Relaxed structures from a DFT study of Cu on Si's site at the C core of the basal 30° Shockley partial in SiC (P63mc)

They can include metastable forms and reference structures, such as a clean host or a free molecule. Learned potentials proposed many of the starting structures, and made any amorphous part.

The defect in the dipole's cell (C448CuSi447, charge +1), relaxed in r2SCAN:
896
Lattice="19.1785 -20.1684 -0.681 18.2296 20.1684 0.7312 0 0 12.3107" pbc="T T T"
Si 20.815 -2.202 0.134
C 15.361 -0.342 0.067
Si 11.841 0.234 0.076
C 17.269 -17.958 0.187
Si 20.835 -17.332 0.193
C 20.886 -15.442 0.247
C 20.897 -5.354 0.244
Si 19.105 -4.731 0.231
C 19.053 -2.836 0.159
C 24.432 -2.801 0.188
Si 15.486 -2.23 0.196
Si 26.206 -2.143 0.203
C 15.551 -15.435 0.283
Si 19.113 -14.809 0.258
C 19.14 -12.914 0.29
C 24.5 -12.925 0.312
Si 15.586 -12.288 0.326
Si 20.925 -12.29 0.291
C 15.593 -10.406 0.327
C 20.932 -10.398 0.302
Si 17.37 -9.774 0.304
Si 22.713 -9.763 0.322
C 17.365 -7.883 0.287
C 22.706 -7.861 0.317
Si 15.585 -7.267 0.303
Si 20.918 -7.246 0.284
C 15.567 -5.385 0.278
Si 13.786 -4.776 0.33
Si 24.472 -4.7 0.279
C 13.75 -2.895 0.307
C 13.805 -12.904 0.365
C 10.257 -10.392 0.433
C 26.287 -10.403 0.381
Si 12.037 -9.776 0.381
Si 28.07 -9.77 0.445
C 12.034 -7.897 0.365
Si 10.253 -7.292 0.431
Si 26.284 -7.215 0.39
C 10.248 -5.424 0.444
C 26.28 -5.3 0.358
Si 10.248 -2.352 0.399
C 28.066 -7.855 0.472
Si 8.477 -4.792 0.514
Si 29.896 -4.702 0.537
C 31.673 -5.35 0.591
C 8.481 -2.917 0.562
C 29.938 -2.8 0.594
Si 8.65 0.244 0.644
C 3.221 -2.843 0.671
Si 5.001 -2.22 0.66
Si 31.754 -2.194 0.682
C 5.076 -0.325 0.756
C 31.878 -0.297 0.827
Si 3.326 0.314 0.78
Si 35.421 0.321 0.832
Si 30.145 0.347 0.899
C 3.424 2.204 0.872
Si 7.047 2.79 0.938
C 8.842 2.115 0.989
C 30.201 2.243 1.02
Si 33.742 2.846 0.956
C 7.087 4.687 0.992
Si 5.301 5.339 0.962
Si 7.111 7.86 1.036
Si 28.482 2.975 1.141
Si 10.695 5.294 1.112
Si 32.019 5.377 1.068
C 10.688 7.21 1.117
C 12.492 4.675 1.24
C 28.489 4.827 1.164
Si 26.708 5.424 1.242
C 26.707 7.298 1.235
Si 12.471 7.848 1.194
Si 28.486 7.906 1.176
C 12.464 9.751 1.207
Si 24.926 10.401 1.233
C 24.93 12.281 1.232
Si 12.473 12.92 1.243
C 24.999 2.253 1.321
Si 12.516 2.775 1.331
C 17.863 4.723 1.349
C 23.182 4.753 1.323
Si 16.072 5.343 1.312
Si 21.401 5.374 1.34
C 16.05 7.241 1.272
C 21.383 7.265 1.308
Si 17.825 7.874 1.298
Si 23.152 7.899 1.286
C 17.817 9.764 1.289
C 23.149 9.777 1.269
Si 14.248 10.387 1.255
Si 19.596 10.399 1.292
C 14.253 12.29 1.278
C 19.604 12.293 1.302
Si 17.828 12.914 1.307
Si 23.159 12.91 1.276
C 17.853 14.805 1.339
C 23.176 14.793 1.309
Si 16.082 15.437 1.336
Si 21.412 15.432 1.342
Si 25.071 0.356 1.448
C 14.334 2.182 1.409
C 19.703 2.214 1.424
Si 17.911 2.834 1.417
Si 23.22 2.868 1.374
C 16.132 17.334 1.395
Si 17.924 17.963 1.416
C 23.346 -0.298 1.532
Si 19.801 0.32 1.531
C 18.001 19.859 1.493
C 18.051 -0.324 1.564
Si 14.441 0.29 1.595
C 19.93 -17.959 1.718
Si 18.168 -17.329 1.736
C 16.396 -2.85 1.735
C 21.731 -2.823 1.696
Si 18.149 -2.212 1.685
Si 23.499 -2.184 1.691
C 12.663 -0.363 1.712
C 18.214 -15.44 1.791
Si 16.447 -14.805 1.822
Si 21.791 -14.814 1.795
C 21.817 -12.915 1.827
Si 18.252 -12.29 1.834
Si 23.605 -12.293 1.848
C 18.26 -10.403 1.841
Si 20.039 -9.768 1.838
C 20.032 -7.872 1.826
Si 18.249 -7.255 1.819
C 18.228 -5.367 1.783
C 23.582 -5.335 1.82
Si 16.443 -4.743 1.798
Si 21.781 -4.72 1.776
C 27.207 -2.721 1.817
Si 12.832 -2.245 1.829
C 16.47 -12.914 1.855
Si 12.924 -12.275 1.916
C 12.928 -10.4 1.911
C 23.609 -10.396 1.867
Si 14.704 -9.774 1.87
Si 25.393 -9.761 1.91
C 14.697 -7.886 1.852
C 25.388 -7.848 1.918
Si 12.915 -7.274 1.894
Si 23.597 -7.232 1.86
C 12.897 -5.393 1.884
Si 27.191 -4.659 1.902
Si 9.364 -9.776 1.982
C 9.362 -7.903 1.975
Si 7.589 -7.278 2.034
Si 28.966 -7.227 2.028
C 28.976 -5.318 2.045
Si 11.118 -4.773 1.968
C 11.075 -2.856 1.991
C 7.597 -5.404 2.062
Si 5.838 -4.75 2.116
Si 7.661 -2.262 2.14
Si 29.051 -2.164 2.135
Si 32.583 -4.725 2.154
C 5.874 -2.857 2.177
C 32.632 -2.826 2.22
Si 2.35 -2.208 2.22
C 7.809 -0.369 2.226
Si 34.434 -2.203 2.262
C 2.42 -0.313 2.296
Si 0.667 0.319 2.315
Si 6.018 0.289 2.291
C 29.274 -0.293 2.441
C 34.522 -0.307 2.36
Si 32.769 0.33 2.392
Si 27.638 0.551 2.353
C 6.121 2.177 2.444
Si 4.342 2.822 2.429
C 32.846 2.219 2.49
C 4.392 4.715 2.485
Si 9.778 2.728 2.613
Si 31.099 2.865 2.558
C 9.789 4.647 2.618
C 31.125 4.75 2.613
Si 7.999 5.31 2.555
C 8.007 7.223 2.58
Si 9.792 7.849 2.645
C 27.621 2.368 2.707
Si 29.372 5.421 2.693
C 13.374 7.229 2.747
C 29.375 7.295 2.707
C 9.786 9.756 2.673
Si 11.569 10.39 2.738
Si 25.852 2.924 2.826
C 25.827 4.792 2.8
Si 13.393 5.327 2.78
Si 24.051 5.4 2.845
C 18.72 7.254 2.844
C 24.042 7.282 2.822
Si 15.153 7.864 2.8
Si 20.492 7.885 2.844
Si 25.816 7.906 2.78
C 15.144 9.758 2.8
C 20.486 9.771 2.83
C 25.814 9.777 2.764
Si 16.925 10.393 2.825
Si 22.261 10.404 2.813
C 11.569 12.3 2.766
C 16.932 12.291 2.841
C 22.269 12.292 2.817
Si 15.153 12.913 2.827
Si 20.496 12.916 2.842
C 11.603 2.132 2.877
C 22.359 2.23 2.932
Si 15.237 2.822 2.934
Si 20.574 2.848 2.949
C 15.19 4.712 2.853
C 20.527 4.735 2.89
Si 18.742 5.36 2.881
C 15.179 14.807 2.859
C 20.518 14.802 2.874
Si 18.751 15.436 2.889
C 18.795 17.33 2.946
C 26.062 -0.246 3.008
Si 22.45 0.337 3.05
C 17.037 2.205 2.966
C 15.408 -0.337 3.121
C 20.706 -0.312 3.092
Si 17.15 0.31 3.081
C 19.053 -2.834 3.239
Si 20.816 -2.2 3.214
C 17.27 -17.958 3.266
Si 20.835 -17.332 3.269
C 20.886 -15.442 3.324
Si 19.113 -14.809 3.335
C 20.897 -5.353 3.323
Si 19.105 -4.73 3.31
C 24.45 -2.788 3.263
Si 15.494 -2.224 3.262
Si 26.235 -2.125 3.283
Si 11.793 0.253 3.297
C 15.552 -15.435 3.361
C 13.806 -12.904 3.444
C 19.14 -12.914 3.368
C 24.498 -12.922 3.389
Si 15.586 -12.288 3.402
Si 20.925 -12.29 3.368
C 15.593 -10.405 3.403
C 20.932 -10.398 3.38
Si 17.37 -9.773 3.381
Si 22.713 -9.764 3.4
C 12.034 -7.896 3.444
C 17.363 -7.881 3.363
C 22.706 -7.862 3.395
Si 15.584 -7.263 3.381
Si 20.918 -7.245 3.363
C 15.566 -5.379 3.352
C 26.283 -5.299 3.433
Si 13.786 -4.761 3.397
Si 24.479 -4.693 3.355
C 13.749 -2.872 3.35
C 10.256 -10.391 3.513
C 26.287 -10.402 3.458
Si 12.037 -9.776 3.458
Si 28.07 -9.769 3.522
C 28.067 -7.855 3.549
Si 10.253 -7.289 3.5
Si 26.285 -7.215 3.466
C 10.249 -5.421 3.513
Si 8.478 -4.792 3.6
Si 29.895 -4.706 3.618
Si 10.232 -2.32 3.624
C 31.673 -5.351 3.669
C 8.476 -2.918 3.666
C 3.221 -2.843 3.744
C 29.937 -2.806 3.683
Si 5 -2.22 3.732
Si 31.753 -2.192 3.766
C 5.08 -0.325 3.805
Si 3.328 0.313 3.84
C 31.866 -0.295 3.923
Si 8.593 0.263 3.858
Si 35.425 0.321 3.912
C 3.425 2.203 3.947
Si 30.123 0.356 3.979
Si 7.034 2.805 4.02
Si 33.744 2.847 4.034
Si 5.298 5.344 4.04
C 8.809 2.141 4.08
C 30.211 2.24 4.104
C 7.08 4.697 4.071
Si 32.021 5.377 4.145
Si 7.11 7.861 4.114
C 10.22 -0.505 4.17
Si 28.488 2.936 4.219
C 28.486 4.801 4.247
Si 10.699 5.3 4.185
C 10.69 7.215 4.192
C 12.503 4.693 4.309
Si 26.711 5.418 4.32
C 26.709 7.294 4.313
Si 12.473 7.853 4.271
Si 28.486 7.908 4.255
C 12.465 9.755 4.285
C 23.149 9.777 4.347
Si 14.249 10.388 4.333
Si 24.926 10.401 4.311
C 24.929 12.281 4.311
Si 12.473 12.92 4.32
C 25.002 2.265 4.396
Si 12.538 2.801 4.398
Si 23.219 2.87 4.449
C 17.865 4.726 4.427
C 23.182 4.754 4.4
Si 16.075 5.35 4.391
Si 21.401 5.375 4.417
C 16.052 7.246 4.351
C 21.383 7.265 4.385
Si 17.827 7.876 4.376
Si 23.152 7.899 4.363
C 17.818 9.765 4.367
Si 19.596 10.4 4.37
C 14.253 12.291 4.355
C 19.604 12.293 4.38
Si 17.828 12.915 4.386
Si 23.159 12.91 4.353
C 17.854 14.805 4.418
C 23.175 14.793 4.384
Si 16.083 15.437 4.414
Si 21.411 15.432 4.418
Si 25.117 0.382 4.506
C 14.359 2.194 4.478
C 19.706 2.216 4.503
Si 17.915 2.837 4.496
C 16.133 17.333 4.474
Si 17.925 17.963 4.495
C 18.053 -0.32 4.646
C 23.379 -0.289 4.603
Si 19.802 0.321 4.611
C 18.004 19.859 4.575
C 12.853 -0.363 4.739
Si 14.542 0.3 4.65
C 19.933 -17.96 4.796
Si 18.169 -17.33 4.814
C 16.388 -2.843 4.814
C 21.738 -2.818 4.772
Si 18.146 -2.209 4.764
Si 23.509 -2.179 4.765
C 18.215 -15.44 4.869
Si 16.448 -14.805 4.9
Si 21.788 -14.81 4.873
C 16.47 -12.913 4.933
C 21.816 -12.913 4.905
Si 18.252 -12.289 4.912
Si 23.605 -12.293 4.926
C 18.259 -10.402 4.919
C 23.609 -10.395 4.945
Si 14.708 -9.777 4.948
Si 20.038 -9.768 4.916
C 14.706 -7.894 4.929
C 20.03 -7.872 4.903
Si 18.246 -7.253 4.896
Si 23.598 -7.232 4.936
C 18.224 -5.364 4.861
C 23.584 -5.333 4.894
Si 16.438 -4.737 4.876
Si 21.784 -4.717 4.853
C 27.198 -2.731 4.9
Si 12.878 -2.253 4.896
Si 12.925 -12.274 4.994
C 12.928 -10.398 4.989
Si 25.393 -9.761 4.988
C 25.388 -7.847 4.995
Si 12.931 -7.284 4.97
C 12.93 -5.416 4.958
Si 11.157 -4.833 5.037
Si 27.189 -4.666 4.98
C 11.172 -3.004 5.048
Si 9.365 -9.769 5.061
C 9.366 -7.89 5.054
Si 7.589 -7.275 5.112
Si 28.966 -7.23 5.106
C 7.593 -5.403 5.141
C 28.974 -5.322 5.124
Si 5.831 -4.754 5.194
Si 32.584 -4.727 5.231
Si 7.607 -2.248 5.218
Si 29.025 -2.166 5.208
C 5.848 -2.867 5.255
C 32.636 -2.829 5.297
Si 2.358 -2.208 5.299
Si 34.436 -2.203 5.34
C 7.619 -0.355 5.316
C 2.44 -0.313 5.377
C 34.526 -0.307 5.438
Si 0.677 0.318 5.395
Si 5.932 0.306 5.378
C 29.17 -0.268 5.486
Si 32.778 0.331 5.463
C 6.097 2.192 5.522
Si 4.331 2.833 5.507
C 32.85 2.22 5.569
Si 31.106 2.869 5.633
C 4.386 4.722 5.563
Si 8.001 5.314 5.63
Si 9.799 2.747 5.672
C 9.794 4.659 5.691
C 31.127 4.752 5.69
C 8.006 7.225 5.658
Si 9.792 7.85 5.723
C 27.595 2.36 5.783
Si 29.374 5.422 5.765
C 13.375 7.236 5.825
C 29.376 7.294 5.782
C 9.787 9.757 5.751
C 25.816 9.78 5.842
Si 11.57 10.39 5.816
C 11.57 12.3 5.844
C 10.257 -0.502 5.909
C 11.638 2.166 5.918
Si 25.829 2.933 5.908
C 15.192 4.72 5.931
C 25.823 4.795 5.881
Si 13.395 5.335 5.858
Si 24.048 5.403 5.924
C 18.72 7.256 5.922
C 24.042 7.284 5.9
Si 15.154 7.867 5.879
Si 20.492 7.886 5.922
Si 25.816 7.907 5.857
C 15.144 9.76 5.878
C 20.486 9.771 5.908
Si 16.926 10.394 5.903
Si 22.262 10.405 5.891
C 16.932 12.291 5.919
C 22.269 12.293 5.895
Si 15.154 12.913 5.905
Si 20.497 12.916 5.92
C 15.179 14.806 5.937
Si 27.615 0.551 5.998
C 17.041 2.21 6.046
C 22.36 2.231 6.009
Si 15.24 2.832 6.011
Si 20.574 2.849 6.028
C 20.527 4.736 5.968
Si 18.743 5.362 5.96
C 20.52 14.804 5.953
Si 18.752 15.436 5.967
C 18.8 17.332 6.025
C 25.991 -0.277 6.097
Si 22.458 0.339 6.122
C 15.422 -0.323 6.219
C 20.713 -0.31 6.167
Si 11.887 0.287 6.194
Si 17.159 0.315 6.173
C 17.27 -17.958 6.344
Si 20.836 -17.332 6.349
C 19.055 -2.833 6.315
C 24.439 -2.796 6.344
Si 20.818 -2.199 6.29
C 15.552 -15.435 6.439
C 20.886 -15.442 6.402
Si 19.114 -14.809 6.413
C 19.14 -12.914 6.446
Si 20.925 -12.289 6.446
C 17.362 -7.879 6.442
Si 20.918 -7.244 6.44
C 15.563 -5.373 6.433
C 20.898 -5.352 6.399
Si 19.106 -4.729 6.387
Si 24.474 -4.699 6.434
C 13.746 -2.848 6.449
Si 15.497 -2.211 6.351
Si 26.219 -2.156 6.367
C 13.806 -12.904 6.521
C 24.499 -12.924 6.466
Si 15.586 -12.287 6.481
C 15.592 -10.404 6.483
C 20.932 -10.398 6.458
C 26.287 -10.401 6.536
Si 12.037 -9.773 6.536
Si 17.369 -9.771 6.459
Si 22.713 -9.763 6.477
C 12.033 -7.892 6.52
C 22.706 -7.86 6.472
Si 15.582 -7.259 6.458
Si 26.284 -7.217 6.544
C 26.281 -5.301 6.512
Si 13.783 -4.746 6.481
Si 10.259 -2.3 6.517
C 10.257 -10.391 6.589
Si 28.07 -9.77 6.601
C 28.067 -7.856 6.628
Si 10.255 -7.279 6.585
C 10.254 -5.405 6.597
C 31.672 -5.35 6.747
Si 8.484 -4.777 6.666
Si 29.895 -4.706 6.692
C 8.496 -2.898 6.711
C 29.936 -2.801 6.749
C 3.225 -2.842 6.828
Si 5.006 -2.219 6.818
Si 31.754 -2.197 6.838
Si 8.681 0.257 6.76
C 5.085 -0.325 6.918
Si 3.332 0.313 6.939
C 31.87 -0.298 6.983
Si 35.423 0.321 6.99
Si 30.147 0.358 7.046
C 3.426 2.203 7.029
C 8.837 2.126 7.128
Si 7.045 2.794 7.085
Si 33.744 2.847 7.113
C 7.085 4.69 7.145
Si 5.3 5.341 7.116
C 30.206 2.245 7.175
Si 32.021 5.377 7.224
Si 7.11 7.862 7.191
Si 28.492 2.969 7.299
C 28.486 4.818 7.32
Si 10.696 5.303 7.264
C 10.688 7.216 7.271
Si 28.487 7.907 7.331
C 12.5 4.703 7.384
Si 26.707 5.424 7.399
C 16.051 7.246 7.431
C 26.708 7.297 7.391
Si 12.472 7.852 7.351
Si 23.152 7.9 7.441
C 12.464 9.754 7.364
C 17.818 9.765 7.445
C 23.15 9.778 7.424
Si 14.249 10.388 7.411
Si 19.596 10.4 7.448
Si 24.926 10.402 7.389
C 14.253 12.291 7.433
C 24.93 12.283 7.389
Si 12.473 12.92 7.398
Si 23.16 12.912 7.433
C 24.993 2.259 7.478
Si 12.524 2.807 7.46
Si 23.212 2.871 7.53
C 17.864 4.727 7.507
C 23.18 4.755 7.479
Si 16.074 5.35 7.472
Si 21.399 5.376 7.496
C 21.383 7.266 7.463
Si 17.826 7.876 7.454
C 19.604 12.293 7.457
Si 17.828 12.915 7.463
C 17.853 14.805 7.495
C 23.177 14.795 7.467
Si 16.083 15.437 7.492
Si 21.413 15.433 7.498
Si 25.068 0.37 7.612
C 14.349 2.209 7.552
C 19.705 2.216 7.581
Si 17.914 2.838 7.575
C 16.132 17.333 7.553
Si 17.925 17.963 7.573
C 18.06 -0.32 7.727
C 23.352 -0.297 7.69
Si 14.48 0.32 7.72
Si 19.805 0.322 7.69
C 18.002 19.859 7.651
Si 18.15 -2.209 7.842
Si 23.501 -2.185 7.849
C 12.745 -0.304 7.771
C 19.931 -17.959 7.874
Si 18.169 -17.328 7.892
C 18.215 -15.44 7.947
C 18.227 -5.365 7.938
Si 21.782 -4.719 7.932
C 16.396 -2.846 7.89
C 21.733 -2.821 7.852
Si 16.448 -14.804 7.978
Si 21.792 -14.815 7.951
C 16.471 -12.913 8.01
C 21.818 -12.916 7.982
Si 18.253 -12.289 7.989
Si 23.605 -12.293 8.004
C 18.26 -10.402 7.996
C 23.609 -10.395 8.022
Si 14.703 -9.77 8.025
Si 20.039 -9.768 7.993
C 14.694 -7.88 8.006
C 20.031 -7.872 7.98
Si 12.913 -7.263 8.046
Si 18.248 -7.253 7.973
Si 23.597 -7.232 8.015
C 12.894 -5.376 8.033
C 23.583 -5.334 7.975
Si 16.443 -4.738 7.952
C 27.201 -2.73 7.978
Si 12.835 -2.185 7.993
Si 12.925 -12.274 8.071
C 12.927 -10.399 8.066
Si 9.364 -9.772 8.136
Si 25.393 -9.761 8.066
C 9.363 -7.897 8.127
C 25.388 -7.848 8.073
Si 11.119 -4.742 8.12
Si 27.189 -4.668 8.059
C 11.076 -2.798 8.14
Si 7.592 -7.271 8.188
Si 28.966 -7.229 8.184
C 7.604 -5.393 8.216
C 28.975 -5.319 8.201
Si 5.844 -4.744 8.271
Si 32.582 -4.725 8.31
C 5.89 -2.849 8.333
Si 7.684 -2.249 8.294
Si 29.038 -2.177 8.284
C 32.63 -2.825 8.376
Si 2.352 -2.208 8.376
Si 34.433 -2.203 8.417
C 7.866 -0.357 8.382
Si 6.043 0.291 8.447
C 2.422 -0.313 8.453
C 34.516 -0.307 8.516
Si 0.669 0.319 8.472
Si 32.763 0.331 8.548
C 29.227 -0.287 8.564
Si 27.609 0.549 8.646
C 6.128 2.179 8.598
C 32.845 2.219 8.646
Si 4.345 2.821 8.584
C 4.393 4.714 8.64
Si 9.765 2.732 8.737
Si 31.1 2.868 8.718
Si 7.994 5.316 8.707
C 8.004 7.227 8.735
C 9.782 4.657 8.767
C 31.125 4.751 8.768
Si 29.371 5.42 8.85
Si 9.791 7.848 8.801
C 9.786 9.755 8.829
C 27.606 2.359 8.856
Si 13.389 5.322 8.938
C 13.373 7.228 8.906
C 29.375 7.293 8.86
Si 25.816 7.907 8.936
C 25.815 9.778 8.919
Si 11.569 10.39 8.895
C 11.569 12.3 8.922
C 11.578 2.203 8.953
Si 25.833 2.929 8.989
C 15.187 4.713 9.012
C 20.525 4.737 9.047
C 25.825 4.793 8.957
Si 18.741 5.361 9.04
Si 24.048 5.402 9.002
C 18.72 7.255 9.001
C 24.042 7.283 8.978
Si 15.152 7.863 8.958
Si 20.491 7.886 9
C 15.143 9.758 8.957
C 20.486 9.771 8.985
Si 16.924 10.393 8.981
Si 22.261 10.405 8.968
C 16.931 12.291 8.997
C 22.268 12.292 8.973
Si 15.153 12.913 8.983
Si 20.496 12.916 8.998
C 15.178 14.807 9.015
C 20.518 14.803 9.03
Si 18.751 15.436 9.044
C 17.032 2.205 9.123
C 22.354 2.231 9.088
Si 15.23 2.823 9.088
Si 20.57 2.849 9.107
C 18.797 17.33 9.102
C 20.7 -0.312 9.249
C 26.046 -0.255 9.173
Si 17.143 0.309 9.24
Si 22.442 0.337 9.208
C 15.397 -0.338 9.272
C 17.269 -17.957 9.421
Si 20.837 -17.332 9.425
C 19.052 -2.835 9.395
C 24.447 -2.789 9.421
Si 15.49 -2.225 9.416
Si 20.813 -2.2 9.37
Si 26.231 -2.139 9.449
Cu 11.722 0.2 9.427
C 15.552 -15.435 9.515
C 20.887 -15.442 9.48
Si 19.114 -14.809 9.491
C 19.14 -12.914 9.523
C 24.497 -12.922 9.544
Si 20.925 -12.29 9.523
C 20.932 -10.398 9.535
Si 17.37 -9.773 9.535
C 17.363 -7.881 9.518
C 22.706 -7.862 9.55
Si 15.584 -7.263 9.535
Si 20.918 -7.246 9.518
C 15.565 -5.379 9.506
C 20.897 -5.354 9.477
Si 13.785 -4.76 9.547
Si 19.104 -4.73 9.465
Si 24.477 -4.696 9.512
C 13.743 -2.872 9.503
C 13.806 -12.904 9.598
Si 15.586 -12.287 9.557
C 15.593 -10.405 9.557
C 26.287 -10.402 9.614
Si 12.037 -9.774 9.612
Si 22.713 -9.764 9.555
C 12.034 -7.894 9.596
Si 10.254 -7.286 9.65
Si 26.284 -7.217 9.622
C 26.282 -5.302 9.59
C 10.256 -10.39 9.666
Si 28.07 -9.77 9.679
C 28.067 -7.856 9.705
C 10.252 -5.415 9.661
C 31.67 -5.349 9.825
Si 8.486 -4.783 9.757
Si 29.893 -4.702 9.774
C 8.493 -2.901 9.828
C 29.929 -2.796 9.836
Si 10.261 -2.3 9.81
C 3.225 -2.842 9.898
Si 5.007 -2.218 9.885
Si 31.746 -2.191 9.92
C 5.09 -0.323 9.956
Si 3.333 0.313 9.993
Si 8.621 0.297 10.034
C 31.844 -0.293 10.07
Si 35.423 0.322 10.066
C 3.429 2.203 10.102
Si 30.098 0.365 10.153
C 8.816 2.158 10.231
Si 7.034 2.811 10.175
Si 33.743 2.848 10.19
C 7.079 4.7 10.226
Si 5.297 5.346 10.195
C 30.2 2.245 10.256
Si 10.694 5.289 10.339
Si 32.021 5.377 10.301
C 10.688 7.208 10.348
Si 7.109 7.861 10.27
Si 28.476 2.936 10.391
C 28.482 4.802 10.398
Si 12.47 7.848 10.428
Si 28.486 7.909 10.408
C 12.464 9.751 10.442
Si 12.511 2.739 10.535
C 12.49 4.661 10.459
Si 26.708 5.421 10.478
C 16.05 7.242 10.509
C 21.383 7.266 10.541
C 26.708 7.295 10.468
Si 17.825 7.875 10.532
Si 23.151 7.9 10.518
C 17.817 9.764 10.522
C 23.15 9.778 10.502
Si 14.247 10.387 10.489
Si 19.595 10.399 10.526
Si 24.926 10.403 10.465
C 14.252 12.29 10.511
C 19.603 12.293 10.535
C 24.93 12.284 10.463
Si 12.472 12.92 10.476
Si 17.828 12.914 10.541
Si 23.16 12.912 10.507
C 23.177 14.796 10.537
C 10.209 -0.521 10.558
C 14.335 2.169 10.625
C 24.993 2.262 10.552
Si 23.215 2.87 10.606
C 17.861 4.723 10.585
C 23.18 4.755 10.556
Si 16.071 5.345 10.55
Si 21.4 5.376 10.573
C 17.853 14.805 10.573
Si 16.083 15.437 10.569
Si 21.413 15.433 10.572
C 16.132 17.333 10.629
Si 17.924 17.963 10.65
C 23.358 -0.29 10.75
Si 25.094 0.373 10.678
C 19.7 2.214 10.66
Si 17.907 2.833 10.653
C 18.002 19.859 10.728
C 18.037 -0.323 10.805
Si 14.479 0.278 10.772
Si 19.791 0.319 10.769
C 21.734 -2.821 10.927
Si 18.141 -2.212 10.92
Si 23.501 -2.178 10.922
C 19.933 -17.96 10.951
Si 18.169 -17.329 10.969
C 18.215 -15.44 11.024
Si 21.789 -14.81 11.029
C 18.224 -5.366 11.016
C 23.583 -5.336 11.05
Si 16.437 -4.742 11.031
Si 21.783 -4.719 11.008
C 16.383 -2.847 10.969
C 12.808 -0.475 10.984
Si 16.448 -14.805 11.055
C 16.47 -12.913 11.088
C 21.816 -12.913 11.06
Si 12.924 -12.274 11.148
Si 18.252 -12.29 11.067
Si 23.605 -12.293 11.082
C 12.928 -10.398 11.143
C 18.259 -10.403 11.073
C 23.609 -10.396 11.101
Si 14.708 -9.779 11.103
Si 20.038 -9.769 11.071
Si 25.393 -9.761 11.144
C 14.707 -7.898 11.084
C 20.03 -7.872 11.058
Si 12.932 -7.291 11.124
Si 18.247 -7.254 11.051
Si 23.597 -7.233 11.092
C 12.93 -5.426 11.112
Si 27.188 -4.665 11.138
C 27.195 -2.734 11.056
Si 12.872 -2.321 11.073
Si 9.366 -9.77 11.214
C 9.366 -7.891 11.205
C 25.388 -7.848 11.151
Si 11.152 -4.855 11.196
C 11.165 -3.034 11.225
Si 7.59 -7.276 11.265
Si 28.966 -7.229 11.262
C 7.593 -5.403 11.292
C 28.973 -5.32 11.279
Si 5.832 -4.753 11.349
Si 32.584 -4.725 11.386
C 5.849 -2.866 11.41
C 32.634 -2.826 11.45
Si 7.61 -2.247 11.377
Si 29.02 -2.152 11.371
Si 2.358 -2.208 11.452
Si 34.434 -2.202 11.493
C 2.439 -0.312 11.527
C 7.624 -0.349 11.476
Si 0.676 0.318 11.547
Si 5.932 0.309 11.531
C 34.521 -0.306 11.588
Si 32.77 0.333 11.617
C 29.154 -0.26 11.654
C 6.101 2.193 11.678
C 32.846 2.221 11.722
Si 4.333 2.834 11.664
C 4.386 4.722 11.719
Si 9.798 2.738 11.837
Si 31.099 2.868 11.792
C 31.125 4.752 11.844
Si 8.001 5.31 11.787
C 8.007 7.223 11.813
C 27.588 2.372 11.933
C 9.794 4.65 11.851
Si 29.372 5.423 11.92
C 29.376 7.295 11.935
Si 9.792 7.846 11.879
C 9.786 9.754 11.907
C 25.82 4.799 12.035
Si 13.384 5.308 12.014
C 13.37 7.218 11.98
Si 15.15 7.859 12.034
Si 25.816 7.908 12.013
C 15.141 9.755 12.034
C 25.816 9.78 11.996
Si 11.569 10.389 11.972
Si 22.262 10.405 12.045
C 11.569 12.299 12
C 22.269 12.293 12.049
C 11.626 2.125 12.091
Si 25.833 2.934 12.06
C 15.182 4.7 12.086
C 20.527 4.735 12.123
Si 18.742 5.36 12.115
Si 24.047 5.404 12.079
C 18.721 7.254 12.077
C 24.041 7.286 12.055
Si 20.492 7.886 12.077
C 20.486 9.771 12.063
Si 16.924 10.392 12.059
C 16.931 12.29 12.074
Si 15.153 12.913 12.06
Si 20.496 12.916 12.075
C 15.178 14.807 12.092
C 20.52 14.804 12.107
Si 18.752 15.436 12.121
C 10.212 -0.552 12.169
C 25.948 -0.285 12.214
C 17.024 2.2 12.202
C 22.358 2.23 12.165
Si 15.219 2.807 12.166
Si 20.573 2.848 12.183
C 18.8 17.332 12.178
C 20.706 -0.313 12.321
Si 17.125 0.307 12.325
Si 22.451 0.336 12.276
Si 27.587 0.555 12.292
